Relaxed structures from a DFT study of perovskite SrTiO3; (111) film at -2% biaxial strain

They can include metastable forms, forms that only their symmetry keeps from distorting, and reference structures, such as a clean host or a free molecule. Many lattices were held, and may come from another functional. Learned potentials proposed many of the starting structures, and made any amorphous part.

A crystal, started in the perovskite structure (SrTiO3), relaxed in PBEsol while clamped as a (111) film:
{"group": "P-1", "cell": {"a": 5.395, "b": 5.395, "c": 5.504, "alpha": 60.96, "beta": 60.77, "gamma": 60.0}, "sites": [["O", "2i", 0.23, 0.2702, 0.7648], ["O", "2i", 0.2454, 0.7893, 0.7112], ["O", "2i", 0.2753, 0.7312, 0.225], ["Sr", "2i", 0.2516, 0.2486, 0.2487], ["Ti", "1a", 0, 0, 0], ["Ti", "1h", 0.5, 0.5, 0.5]]}
